Relaxed structures from a DFT study of an O vacancy near the interface of amorphous Al2O3 on amorphous SiO2

They can include metastable forms and reference structures, such as a clean host or a free molecule. Learned potentials proposed many of the starting structures, and made any amorphous part.

A reaction's end (Al52HO147Si35, charge +1), relaxed in r2SCAN:
235
Lattice="11 0 0 0 11 0 0 0 24.3453" pbc="T T T"
Al 2.392 8.389 0.024
Al 5.342 1.023 0.068
Al 2.506 2.926 0.125
O 2.89 6.347 0.182
Si 7.15 7.441 0.236
O 4.194 8.717 0.325
O 1.064 1.962 0.369
Si 8.926 5.174 0.406
O 4.087 2.197 0.495
Al 6.031 4.839 0.571
O 2.359 10.289 0.589
Al 0.861 0.223 0.75
Al 10.542 2.829 0.836
O 7.679 4.369 1.146
O 9.487 1.541 1.168
O 6.089 6.567 1.165
Al 9.882 7.767 1.211
O 8.125 8.319 1.24
Al 3.827 10.026 1.566
O 5.139 0.195 1.667
O 9.563 6.049 1.657
O 1.883 7.986 1.686
O 2.642 3.748 1.752
Al 2.404 6.303 1.92
O 5.458 4.153 2.077
Al 4.182 3.001 2.156
O 10.933 3.561 2.402
Al 8.539 1.281 2.545
O 0.632 10.871 2.512
O 10.545 8.537 2.586
O 7.521 10.854 2.728
Al 7.442 9.11 2.807
Al 5.461 6.782 2.9
Al 1.285 9.195 2.852
Al 7.153 4.13 2.995
Al 10.337 5.16 3.001
O 1.213 5.552 2.984
O 5.844 8.463 2.972
Al 5.936 0.896 3.136
O 7.11 2.29 3.061
Al 1.535 3.698 3.196
O 3.714 6.442 3.168
O 3.09 9.869 3.157
O 4.428 2.017 3.589
O 8.778 4.37 3.731
Al 0.339 0.88 3.924
O 1.669 2.011 3.9
O 6.388 5.638 3.948
O 9.615 1.367 3.968
O 8.422 8.431 4.088
O 10.164 6.294 4.325
Al 10.222 8.02 4.309
O 2.805 4.075 4.427
O 1.004 8.566 4.51
O 5.572 10.86 4.532
Al 3.896 10.3 4.645
Al 3.057 5.765 4.751
Al 3.182 2.355 4.975
Al 9.427 2.413 5.392
O 10.911 3.324 5.447
Al 9.145 5.227 5.359
O 0.279 10.885 5.467
O 3.031 0.548 5.58
O 3.604 8.824 5.625
O 4.418 5.738 5.83
Al 6.223 5.991 5.78
Al 7.908 8.234 5.789
Al 1.92 8.334 5.949
Al 6.558 0.146 5.989
O 8.005 6.416 6.017
O 8.456 3.7 6.148
O 2.011 6.594 6.101
O 7.96 10.068 6.082
O 6.142 7.813 6.227
O 9.848 8.376 6.198
Al 9.692 10.438 6.411
O 6.638 1.754 6.471
Al 1.643 0.15 6.573
O 9.53 1.24 6.702
O 3.525 2.983 6.713
O 10.342 5.52 6.721
Al 4.798 8.669 6.902
O 5.457 10.317 7.03
Al 10.934 3.929 7.07
O 6.107 4.643 7.065
Al 7.127 3.224 7.158
Al 4.337 4.585 7.281
O 1.773 9.508 7.373
Al 9.885 6.963 7.588
O 1.277 1.407 7.73
O 1.515 4.237 7.726
Al 1.838 5.951 7.796
O 9.915 10.453 8.193
Al 10.491 1.245 8.313
Al 2.484 2.811 8.263
O 10.145 3.032 8.439
O 3.528 5.912 8.361
O 0.505 6.99 8.464
O 8.723 8.004 8.541
O 4.232 9.01 8.605
Al 5.732 10.234 8.735
O 8.838 5.526 8.793
O 7.298 3.247 8.985
O 4.22 3.652 9.028
Al 2.539 9.412 9.023
Al 8.585 9.68 9.095
Al 8.972 3.896 9.427
Al 7.906 6.767 9.488
H 6.406 8.394 9.511
O 6.238 7.423 9.584
O 5.174 0.535 9.748
Al 5.792 3.636 9.873
O 1.902 2.71 9.969
O 2.551 10.9 9.956
O 10.861 0.852 10.156
Al 3.695 5.318 10.172
O 1.767 5.439 10.238
Al 0.739 6.899 10.241
O 1.998 8.211 10.266
O 8.283 1.235 10.603
O 5.607 5.191 10.559
O 9.146 9.838 10.737
Al 6.59 0.979 10.778
Al 1.575 1.211 10.829
O 9.621 4.039 11.023
Si 9.565 0.34 11.08
Al 4.059 10.878 11.12
O 7.866 6.675 11.23
O 4.05 6.837 11.174
O 10.38 7.296 11.194
O 5.961 2.579 11.309
Al 1.516 3.926 11.325
Al 5.916 6.8 11.35
Si 2.994 7.98 11.624
O 3.304 4.107 11.77
O 3.758 9.333 11.839
O 5.79 10.983 11.995
O 3.081 0.976 12.103
O 0.863 2.278 12.197
Si 9.147 7.094 12.203
O 9.95 0.619 12.617
O 7.551 4.144 12.624
Si 9.165 4.312 12.551
O 0.883 4.919 12.639
O 1.995 7.372 12.724
O 6.074 7.75 12.81
Si 6.404 3.092 12.853
O 9.396 5.794 13.122
O 8.638 8.285 13.165
Si 10.681 1.916 13.298
Si 3.609 4.022 13.387
O 9.734 3.178 13.517
Si 6.073 0.265 13.588
O 6.859 1.707 13.578
O 5.211 3.884 13.565
Si 1.589 6.009 13.572
Si 3.194 1.094 13.748
Si 7.138 8.414 13.824
O 2.998 2.669 14.063
O 2.993 5.33 14.111
O 6.889 10.019 14.133
O 4.634 0.542 14.244
O 2.122 0.136 14.457
O 0.615 6.506 14.735
O 0.042 1.522 14.804
O 7.105 7.721 15.273
Si 1.032 0.538 15.6
Si 10.945 6.519 16.195
O 0.291 10.264 16.195
O 9.777 5.412 16.414
O 10.266 7.959 16.495
O 1.777 1.323 16.767
Si 6.88 7.826 16.869
O 1.14 6.259 17.235
O 5.39 7.293 17.196
Si 10.67 9.286 17.321
O 7.105 9.4 17.321
O 8.153 1.167 17.606
O 7.78 6.694 17.588
O 1.688 3.731 17.652
Si 8.84 5.493 17.75
O 8.194 3.991 17.943
O 3.185 8.295 17.901
Si 1.841 2.203 18.102
O 9.452 9.979 18.096
Si 7.965 10.577 18.101
Si 1.864 5.227 18.225
O 3.426 5.665 18.226
Si 4.216 7.091 18.257
O 0.692 8.904 18.494
Si 8.007 2.504 18.59
O 3.281 1.974 18.81
O 9.771 6.032 18.968
Si 2.203 8.96 18.992
O 0.726 1.689 19.185
O 6.514 2.277 19.217
O 2.615 10.487 19.208
O 7.279 10.761 19.569
O 1.142 5.24 19.685
O 4.737 7.236 19.804
Si 3.318 0.759 19.886
O 9.048 2.417 19.854
Si 6.322 0.95 20.149
O 4.822 0.393 20.211
Si 10.696 5.725 20.264
O 2.367 8.099 20.35
Si 0.788 1.361 20.793
Si 3.705 7.5 21.033
O 9.761 4.689 21.071
O 2.376 1.189 21.158
Si 9.593 3.121 21.224
O 10.961 0.071 21.279
O 0.004 6.835 21.363
O 0.081 2.576 21.582
O 6.619 1.359 21.656
O 3.403 6.183 21.902
O 4.354 8.605 22.015
O 9.898 8.948 22.151
O 8.578 2.838 22.448
Si 10.093 10.494 22.538
Si 0.02 7.859 22.597
O 8.664 0.22 22.717
Si 7.719 1.518 22.813
O 1.524 8.367 22.904
O 2.497 4.077 23.229
Si 3.447 5.364 23.287
Si 5.064 9.164 23.317
O 5.093 10.739 23.317
O 6.494 8.413 23.515
O 4.974 4.907 23.603
O 8.018 6.245 23.874
O 10.524 7.321 24.047
O 10.817 10.508 23.969
O 6.887 1.737 24.181
O 10.035 4.195 24.215

A reaction's end (Al52HO147Si35, charge +1), relaxed in r2SCAN:
235
Lattice="11 0 0 0 11 0 0 0 24.3453" pbc="T T T"
Al 2.398 8.391 0.03
Al 5.361 0.998 0.123
Al 2.512 2.91 0.133
O 2.887 6.334 0.181
Si 7.143 7.414 0.24
O 4.203 8.692 0.342
O 1.062 1.949 0.374
Si 8.919 5.15 0.412
O 4.085 2.161 0.512
Al 6.02 4.809 0.581
O 2.389 10.28 0.598
Al 0.891 0.209 0.75
Al 10.532 2.807 0.842
O 7.671 4.346 1.15
O 9.457 1.534 1.175
O 6.083 6.54 1.173
Al 9.87 7.757 1.214
O 8.109 8.304 1.244
Al 3.849 9.998 1.597
O 5.147 0.185 1.733
O 9.565 6.035 1.651
O 1.871 7.979 1.684
O 2.644 3.715 1.764
Al 2.396 6.296 1.917
O 5.452 4.109 2.079
Al 4.179 2.955 2.176
O 10.928 3.552 2.399
O 0.632 10.855 2.505
Al 8.515 1.265 2.557
O 10.525 8.526 2.591
Al 7.426 9.093 2.814
O 7.501 10.836 2.782
Al 5.447 6.775 2.901
Al 1.269 9.178 2.857
Al 7.143 4.108 2.998
Al 10.331 5.15 3.004
O 1.212 5.542 2.985
O 5.816 8.463 2.956
O 7.096 2.27 3.111
Al 5.933 0.859 3.249
Al 1.525 3.68 3.195
O 3.703 6.433 3.164
O 3.08 9.856 3.173
O 4.417 1.986 3.629
O 8.769 4.372 3.712
Al 0.323 0.856 3.918
O 1.647 1.994 3.913
O 6.375 5.616 3.932
O 9.611 1.359 3.958
O 8.397 8.404 4.091
O 10.161 6.28 4.335
Al 10.2 8.008 4.321
O 2.781 4.061 4.43
O 0.977 8.563 4.51
Al 3.022 5.757 4.743
Al 3.863 10.29 4.673
O 5.549 10.84 4.687
Al 3.159 2.34 4.985
Al 9.41 2.404 5.373
O 10.868 3.36 5.412
Al 9.128 5.207 5.355
O 0.246 10.885 5.469
O 3.003 0.538 5.607
O 3.555 8.83 5.643
O 4.389 5.715 5.814
Al 6.206 5.951 5.754
Al 7.873 8.224 5.788
O 7.992 6.403 6.021
Al 1.866 8.341 5.965
O 8.38 3.66 6.088
O 1.983 6.597 6.099
O 7.964 10.05 6.112
Al 6.497 0.049 6.219
O 6.092 7.745 6.16
O 9.837 8.369 6.205
Al 9.682 10.427 6.452
Al 1.6 0.16 6.58
O 9.516 1.25 6.701
O 6.551 1.674 6.66
O 3.505 2.966 6.699
O 10.292 5.508 6.746
Al 4.734 8.55 6.904
Al 10.95 3.943 7.035
O 6.083 4.612 7.039
Al 7.103 3.189 7.165
Al 4.316 4.561 7.256
O 5.637 10.009 7.298
O 1.667 9.524 7.367
Al 9.814 6.96 7.609
O 1.246 1.44 7.72
O 1.518 4.241 7.702
Al 1.818 5.958 7.794
Al 10.469 1.316 8.299
Al 2.488 2.815 8.25
O 3.51 5.882 8.336
O 9.923 10.523 8.263
O 10.114 3.103 8.401
O 0.468 6.994 8.45
O 8.72 8.132 8.544
O 4.014 8.768 8.547
O 8.73 5.693 8.766
O 7.341 3.318 8.977
O 4.221 3.626 8.993
Al 2.436 9.389 9.008
Al 5.759 9.588 9.026
Al 8.542 9.803 9.13
Al 8.97 4.051 9.361
Al 7.727 6.968 9.403
O 5.116 0.114 9.717
O 6.211 7.896 9.654
Al 5.805 3.669 9.827
O 1.899 2.729 9.953
O 2.47 10.87 9.971
Al 3.677 5.332 10.127
O 10.857 0.974 10.174
O 1.728 5.457 10.204
Al 0.677 6.894 10.22
O 1.882 8.236 10.311
O 5.588 5.287 10.417
Al 6.587 0.741 10.56
O 8.275 1.236 10.713
Al 1.614 1.238 10.831
O 9.755 4.132 10.929
O 9.373 9.901 10.868
O 5.904 2.438 11.131
O 7.765 6.677 11.138
O 3.98 6.862 11.134
Al 4.025 10.814 11.114
Si 9.635 0.532 11.158
Al 5.832 6.944 11.237
O 10.3 7.276 11.163
Al 1.487 3.959 11.286
Si 2.913 7.981 11.626
O 3.291 4.141 11.701
H 9.073 9.403 11.674
O 3.694 9.313 11.89
O 5.798 10.944 11.966
O 3.098 0.98 12.079
Si 9.043 7.02 12.115
O 0.905 2.319 12.211
O 7.581 3.998 12.285
Si 9.167 4.289 12.433
Si 6.405 3.003 12.641
O 0.862 4.929 12.627
O 10.037 0.664 12.698
O 1.951 7.371 12.751
O 6.033 7.766 12.787
O 8.587 8.336 12.98
O 9.248 5.765 13.085
Si 10.753 1.999 13.347
Si 3.663 4.038 13.3
O 5.274 3.89 13.363
Si 6.085 0.269 13.532
O 6.861 1.708 13.506
O 9.725 3.208 13.46
Si 1.598 5.987 13.571
Si 3.228 1.11 13.723
Si 7.102 8.434 13.777
O 3.081 2.693 14.018
O 3.032 5.326 14.052
O 6.92 10.035 14.102
O 4.651 0.522 14.217
O 2.121 0.2 14.445
O 0.629 6.443 14.751
O 0.11 1.669 14.865
O 7.155 7.732 15.222
Si 1.063 0.602 15.617
Si 10.97 6.521 16.21
O 0.269 10.331 16.157
O 9.804 5.416 16.436
O 10.312 7.983 16.456
O 1.834 1.317 16.81
Si 6.91 7.84 16.829
O 5.419 7.313 17.176
O 1.16 6.283 17.258
Si 10.695 9.317 17.284
O 7.135 9.415 17.272
O 8.174 1.18 17.601
O 7.806 6.709 17.554
O 1.745 3.749 17.654
Si 8.854 5.503 17.76
O 3.237 8.344 17.902
O 8.204 4.003 17.96
Si 1.886 2.226 18.13
O 9.471 9.981 18.076
Si 7.985 10.584 18.079
Si 1.893 5.247 18.237
O 3.449 5.705 18.233
Si 4.252 7.126 18.256
O 0.733 8.942 18.442
Si 8.023 2.508 18.597
O 3.318 1.991 18.848
O 9.775 6.056 18.979
Si 2.229 8.982 18.988
O 0.76 1.732 19.208
O 6.533 2.269 19.225
O 2.615 10.507 19.252
O 7.289 10.749 19.543
O 1.149 5.237 19.687
O 4.763 7.263 19.808
Si 3.34 0.772 19.92
O 9.066 2.413 19.857
Si 6.342 0.934 20.149
O 4.841 0.379 20.221
Si 10.704 5.728 20.27
O 2.375 8.088 20.329
Si 0.811 1.384 20.813
Si 3.713 7.503 21.034
O 9.762 4.688 21.063
O 2.399 1.217 21.188
Si 9.595 3.122 21.233
O 10.989 0.083 21.279
O 0.017 6.83 21.373
O 0.082 2.584 21.607
O 6.641 1.323 21.659
O 3.417 6.18 21.9
O 4.34 8.616 22.025
O 9.922 8.959 22.134
O 8.564 2.843 22.443
Si 10.12 10.5 22.537
Si 0.03 7.863 22.6
O 8.696 0.23 22.727
Si 7.727 1.51 22.823
O 1.538 8.361 22.905
O 2.505 4.062 23.234
Si 3.449 5.356 23.287
Si 5.068 9.145 23.333
O 5.12 10.718 23.364
O 6.488 8.373 23.507
O 4.976 4.896 23.603
O 8.019 6.225 23.879
O 10.519 7.338 24.047
O 10.846 10.503 23.965
O 6.891 1.727 24.188
O 10.027 4.172 24.217

A reaction's end (Al52HO147Si35, charge +1), relaxed in r2SCAN:
235
Lattice="11 0 0 0 11 0 0 0 24.3453" pbc="T T T"
Al 2.402 8.383 0.032
Al 5.361 0.999 0.125
Al 2.511 2.909 0.138
O 2.887 6.334 0.193
Si 7.137 7.414 0.235
O 4.205 8.69 0.348
O 1.062 1.948 0.362
Si 8.918 5.154 0.41
O 4.086 2.162 0.511
Al 6.017 4.813 0.578
O 2.39 10.278 0.582
Al 0.892 0.206 0.728
Al 10.534 2.809 0.829
O 7.67 4.346 1.145
O 9.454 1.538 1.153
O 6.081 6.542 1.173
Al 9.861 7.755 1.216
O 8.102 8.307 1.237
Al 3.845 10.004 1.589
O 5.145 0.187 1.735
O 9.554 6.035 1.657
O 1.874 7.982 1.687
O 2.644 3.708 1.771
Al 2.396 6.301 1.927
O 5.453 4.109 2.077
Al 4.182 2.955 2.175
O 10.933 3.548 2.388
Al 8.515 1.266 2.535
O 0.635 10.859 2.483
O 10.522 8.536 2.584
Al 7.423 9.095 2.81
Al 1.267 9.184 2.849
O 7.503 10.838 2.773
Al 5.45 6.777 2.904
Al 7.145 4.109 2.992
Al 10.333 5.143 3
O 1.208 5.54 2.982
O 5.814 8.466 2.956
O 7.1 2.27 3.108
Al 5.939 0.86 3.247
Al 1.523 3.685 3.203
O 3.705 6.434 3.174
O 3.075 9.87 3.164
O 4.425 1.989 3.628
O 8.775 4.354 3.714
Al 0.331 0.862 3.891
O 9.623 1.371 3.929
O 1.653 1.999 3.918
O 6.385 5.614 3.928
O 8.396 8.408 4.083
O 10.158 6.284 4.322
Al 10.2 8.011 4.311
O 2.785 4.066 4.436
O 0.981 8.556 4.497
Al 3.866 10.299 4.658
O 5.554 10.847 4.69
Al 3.036 5.759 4.758
Al 3.172 2.343 4.983
Al 9.416 2.452 5.315
O 10.866 3.432 5.353
Al 9.142 5.219 5.354
O 0.259 10.892 5.437
O 3.015 0.541 5.602
O 3.552 8.832 5.616
Al 6.228 5.948 5.75
O 4.409 5.718 5.821
Al 7.885 8.237 5.786
O 8.005 6.413 6.018
Al 1.865 8.341 5.954
O 8.385 3.676 6.083
O 1.999 6.603 6.114
O 6.101 7.745 6.126
O 7.972 10.072 6.091
Al 6.498 0.052 6.226
O 9.846 8.377 6.181
Al 9.688 10.473 6.402
Al 1.605 0.16 6.561
O 9.539 1.299 6.649
O 6.546 1.67 6.695
O 3.533 2.967 6.692
O 10.297 5.529 6.752
Al 4.733 8.531 6.86
Al 10.984 3.97 6.991
O 6.106 4.612 7.046
Al 7.125 3.186 7.164
Al 4.338 4.563 7.261
O 1.668 9.528 7.349
O 5.652 9.978 7.29
Al 9.816 7 7.593
O 1.264 1.455 7.689
O 1.547 4.253 7.673
Al 1.835 5.971 7.822
Al 2.507 2.819 8.228
O 9.971 10.557 8.186
Al 10.493 1.339 8.263
O 3.535 5.883 8.342
O 10.149 3.133 8.36
O 0.471 7.019 8.453
O 8.675 8.203 8.477
O 3.989 8.741 8.505
O 8.758 5.776 8.775
O 7.407 3.335 8.98
O 4.257 3.629 8.985
Al 2.414 9.377 8.997
Al 5.657 9.549 9.006
Al 8.617 9.863 9.125
Al 9.024 4.125 9.296
Al 7.763 7.053 9.432
O 5.053 0.059 9.708
O 6.22 7.945 9.675
Al 5.844 3.671 9.814
O 1.917 2.731 9.924
O 2.447 10.848 9.971
Al 3.707 5.333 10.125
O 10.858 0.983 10.166
O 1.732 5.463 10.178
Al 0.672 6.901 10.228
O 1.895 8.225 10.311
O 5.617 5.288 10.424
Al 6.597 0.612 10.481
Al 1.622 1.242 10.806
O 9.278 9.892 10.761
O 9.795 4.109 10.875
O 8.333 1.265 10.958
O 5.936 2.382 11.074
O 3.998 6.864 11.132
Al 4.009 10.791 11.128
Si 9.752 0.327 11.189
O 7.775 6.731 11.155
O 10.313 7.26 11.192
H 8.366 2.185 11.28
Al 1.498 3.962 11.259
Al 5.855 6.955 11.261
Si 2.916 7.967 11.633
O 3.301 4.147 11.676
O 3.676 9.305 11.92
O 5.809 10.912 11.941
O 3.107 0.985 12.063
O 0.948 2.331 12.187
O 7.644 3.859 12.157
Si 9.051 7.07 12.157
Si 9.213 4.278 12.384
Si 6.397 2.966 12.596
O 0.861 4.914 12.612
O 10.207 0.561 12.704
O 1.95 7.347 12.747
O 6.025 7.759 12.816
O 9.232 5.728 13.049
O 8.598 8.246 13.157
Si 10.812 1.965 13.32
O 5.31 3.921 13.291
Si 3.687 4.041 13.271
O 9.721 3.127 13.365
Si 6.087 0.231 13.512
O 6.835 1.692 13.491
Si 1.595 5.966 13.567
Si 3.242 1.102 13.707
Si 7.102 8.406 13.824
O 3.141 2.69 14
O 3.04 5.312 14.034
O 6.918 10.02 14.117
O 4.649 0.481 14.191
O 2.118 0.211 14.427
O 0.632 6.402 14.758
O 0.148 1.717 14.86
O 7.071 7.726 15.28
Si 1.072 0.616 15.609
O 0.252 10.361 16.145
Si 10.962 6.517 16.213
O 9.777 5.434 16.443
O 10.33 7.993 16.438
O 1.864 1.307 16.802
Si 6.868 7.84 16.879
O 5.394 7.278 17.227
O 1.138 6.269 17.276
Si 10.681 9.335 17.266
O 7.079 9.418 17.322
O 8.144 1.187 17.608
O 7.797 6.73 17.599
O 1.712 3.73 17.656
Si 8.836 5.514 17.776
O 3.191 8.298 17.902
O 8.187 4.012 17.968
O 9.441 9.983 18.044
Si 1.882 2.209 18.128
Si 7.958 10.591 18.091
Si 1.865 5.223 18.251
O 3.423 5.669 18.263
Si 4.214 7.096 18.284
O 0.712 8.982 18.439
Si 8.004 2.517 18.604
O 3.308 1.997 18.864
O 9.768 6.049 18.995
Si 2.209 8.981 18.981
O 0.749 1.69 19.189
O 6.518 2.284 19.242
O 2.65 10.495 19.219
O 7.294 10.769 19.571
O 1.127 5.206 19.702
O 4.72 7.258 19.832
Si 3.337 0.762 19.919
O 9.055 2.415 19.859
O 4.838 0.39 20.244
Si 6.337 0.95 20.169
Si 10.688 5.711 20.286
O 2.338 8.106 20.339
Si 0.794 1.363 20.797
O 9.737 4.682 21.083
Si 3.67 7.515 21.051
O 2.375 1.174 21.183
Si 9.595 3.111 21.236
O 10.942 0.083 21.265
O 0.018 6.809 21.389
O 0.095 2.587 21.579
O 6.633 1.35 21.677
O 3.382 6.19 21.915
O 4.309 8.626 22.037
O 9.917 8.94 22.132
O 8.598 2.805 22.466
Si 10.096 10.484 22.53
Si 0.026 7.851 22.607
O 8.659 0.186 22.737
Si 7.728 1.494 22.84
O 1.532 8.352 22.913
O 2.5 4.063 23.242
Si 3.441 5.357 23.294
Si 5.062 9.145 23.334
O 5.125 10.717 23.369
O 6.478 8.364 23.495
O 4.971 4.903 23.601
O 8.015 6.225 23.877
O 10.84 10.504 23.949
O 10.514 7.33 24.054
O 6.897 1.72 24.207
O 10.031 4.183 24.214

A reaction's end (Al52HO147Si35, charge +1), relaxed in r2SCAN:
235
Lattice="11 0 0 0 11 0 0 0 24.3453" pbc="T T T"
Al 2.406 8.387 0.028
Al 5.376 0.99 0.123
Al 2.526 2.903 0.132
O 2.896 6.336 0.184
Si 7.147 7.402 0.235
O 1.076 1.946 0.371
Si 8.926 5.141 0.405
O 4.211 8.69 0.351
O 4.098 2.151 0.506
Al 6.028 4.801 0.576
O 2.393 10.279 0.589
Al 0.894 0.206 0.741
Al 10.546 2.798 0.842
O 7.68 4.334 1.142
O 9.475 1.524 1.183
O 6.093 6.53 1.175
Al 9.87 7.75 1.209
O 8.111 8.296 1.236
O 9.568 6.027 1.646
Al 3.849 10.003 1.591
O 5.155 0.181 1.736
O 1.888 7.983 1.687
O 2.67 3.705 1.763
Al 2.41 6.303 1.919
O 5.467 4.099 2.078
Al 4.2 2.938 2.172
O 10.947 3.531 2.405
O 0.636 10.856 2.496
Al 8.529 1.249 2.559
O 10.536 8.516 2.584
Al 7.434 9.076 2.813
O 7.514 10.82 2.78
Al 5.463 6.761 2.906
Al 1.275 9.183 2.852
Al 7.158 4.092 2.99
Al 10.347 5.136 2.985
O 1.22 5.531 2.959
O 5.826 8.448 2.967
O 7.111 2.256 3.107
Al 5.95 0.849 3.247
Al 1.551 3.678 3.186
O 3.716 6.424 3.172
O 3.085 9.868 3.169
O 4.441 1.986 3.635
O 8.786 4.358 3.697
Al 0.344 0.876 3.902
O 1.687 1.989 3.892
O 6.394 5.6 3.937
O 9.614 1.331 3.971
O 8.409 8.369 4.077
O 10.186 6.25 4.329
Al 10.219 7.979 4.307
O 2.785 4.063 4.447
O 0.995 8.549 4.498
Al 3.879 10.293 4.664
O 5.569 10.829 4.685
Al 3.049 5.754 4.756
Al 3.182 2.34 4.99
Al 9.141 5.169 5.336
Al 9.416 2.353 5.404
O 10.898 3.264 5.435
O 0.281 10.893 5.445
O 3.03 0.538 5.611
O 3.577 8.816 5.616
O 4.417 5.719 5.825
Al 6.238 5.932 5.757
Al 7.913 8.204 5.784
O 8.031 6.378 6.029
Al 1.885 8.331 5.951
O 8.382 3.627 6.073
O 2.002 6.59 6.104
O 7.997 10.029 6.1
Al 6.53 0.028 6.209
O 6.131 7.726 6.161
O 9.864 8.338 6.167
Al 9.728 10.406 6.393
Al 1.622 0.155 6.575
O 9.503 1.206 6.737
O 6.565 1.647 6.674
O 3.54 2.966 6.712
O 10.313 5.441 6.722
Al 4.755 8.528 6.867
Al 10.988 3.891 7.036
O 6.107 4.6 7.045
Al 7.114 3.166 7.173
Al 4.339 4.566 7.27
O 1.719 9.515 7.349
O 5.653 9.99 7.284
Al 9.809 6.873 7.578
O 1.283 1.441 7.716
O 1.546 4.231 7.706
Al 1.83 5.95 7.804
O 10.153 10.437 8.15
Al 10.517 1.284 8.308
Al 2.516 2.811 8.26
O 3.528 5.896 8.337
O 10.136 3.075 8.398
O 0.456 6.96 8.445
O 8.736 8.058 8.47
O 4.037 8.762 8.534
O 8.726 5.66 8.771
O 7.348 3.299 8.991
O 4.255 3.652 9.016
Al 2.453 9.392 9.001
Al 5.7 9.548 8.993
H 7.419 10.24 9.007
Al 8.952 9.643 9.121
Al 8.99 4.019 9.362
Al 7.758 6.957 9.438
O 6.282 7.985 9.683
O 5.263 0.068 9.791
Al 5.84 3.733 9.843
O 1.925 2.719 9.959
O 2.532 10.886 9.951
Al 3.698 5.362 10.135
O 10.834 0.951 10.161
O 1.75 5.46 10.202
Al 0.679 6.889 10.222
O 1.899 8.233 10.286
O 5.639 5.365 10.391
O 8.225 1.149 10.678
Al 6.527 0.903 10.754
Al 1.586 1.228 10.827
O 9.361 9.836 10.774
O 9.739 4.126 10.929
Si 9.585 0.38 11.122
O 4.007 6.889 11.137
Al 4.037 10.82 11.146
O 5.886 2.547 11.207
O 7.786 6.75 11.175
O 10.315 7.288 11.159
Al 1.512 3.952 11.293
Al 5.869 7.014 11.27
Si 2.912 7.986 11.622
O 3.319 4.173 11.714
O 3.686 9.319 11.893
O 5.74 0.022 12.068
O 3.093 0.984 12.092
O 0.891 2.309 12.195
Si 9.071 7.122 12.16
O 7.576 4.075 12.341
Si 9.181 4.334 12.437
O 0.873 4.923 12.623
O 9.99 0.655 12.651
Si 6.403 3.098 12.735
O 1.934 7.372 12.728
O 6.028 7.851 12.804
O 9.303 5.806 13.066
O 8.597 8.313 13.142
Si 10.704 1.975 13.3
Si 3.647 4.081 13.327
O 9.717 3.218 13.441
O 5.261 3.97 13.445
Si 6.062 0.324 13.635
O 6.84 1.771 13.561
Si 1.57 6.003 13.571
Si 3.206 1.139 13.739
Si 7.108 8.474 13.825
O 3.054 2.727 14.011
O 3.006 5.363 14.074
O 6.902 10.083 14.167
O 4.625 0.592 14.303
O 2.099 0.213 14.438
O 0.597 6.466 14.744
O 0.054 1.636 14.824
O 7.075 7.76 15.266
Si 1.021 0.602 15.596
Si 10.936 6.534 16.205
O 0.261 10.322 16.16
O 9.766 5.433 16.435
O 10.278 7.991 16.47
O 1.781 1.341 16.784
Si 6.866 7.858 16.866
O 5.382 7.317 17.208
O 1.129 6.287 17.25
Si 10.667 9.326 17.291
O 7.09 9.431 17.319
O 8.134 1.198 17.61
O 1.712 3.757 17.645
O 7.775 6.729 17.581
Si 8.822 5.521 17.764
O 3.191 8.339 17.914
O 8.172 4.021 17.964
Si 1.854 2.232 18.111
O 9.444 10.007 18.071
Si 7.956 10.604 18.097
Si 1.859 5.251 18.232
O 3.416 5.704 18.244
Si 4.211 7.127 18.274
O 0.694 8.952 18.463
Si 7.992 2.529 18.604
O 3.291 1.99 18.818
O 9.751 6.062 18.983
Si 2.192 8.99 19
O 0.734 1.74 19.199
O 6.508 2.295 19.246
O 2.595 10.512 19.253
O 7.281 10.778 19.571
O 1.122 5.239 19.684
O 4.727 7.269 19.822
Si 3.319 0.786 19.906
O 9.043 2.433 19.859
O 4.819 0.401 20.223
Si 6.321 0.957 20.166
Si 10.682 5.736 20.27
O 2.345 8.104 20.348
Si 0.793 1.396 20.803
Si 3.682 7.511 21.046
O 9.745 4.702 21.077
O 2.382 1.241 21.174
Si 9.576 3.135 21.234
O 10.985 0.085 21.268
O 0.007 6.839 21.369
O 0.061 2.588 21.604
O 6.614 1.343 21.679
O 3.398 6.182 21.907
O 4.316 8.618 22.041
O 9.915 8.965 22.135
O 8.548 2.86 22.449
Si 10.117 10.508 22.527
Si 0.023 7.867 22.598
O 8.694 0.244 22.712
Si 7.722 1.52 22.825
O 1.531 8.36 22.913
O 2.508 4.06 23.24
Si 3.45 5.355 23.289
Si 5.071 9.136 23.336
O 5.141 10.708 23.369
O 6.485 8.351 23.497
O 4.979 4.897 23.602
O 8.021 6.211 23.873
O 10.511 7.333 24.041
O 10.844 10.513 23.955
O 6.906 1.722 24.205
O 10.041 4.165 24.22
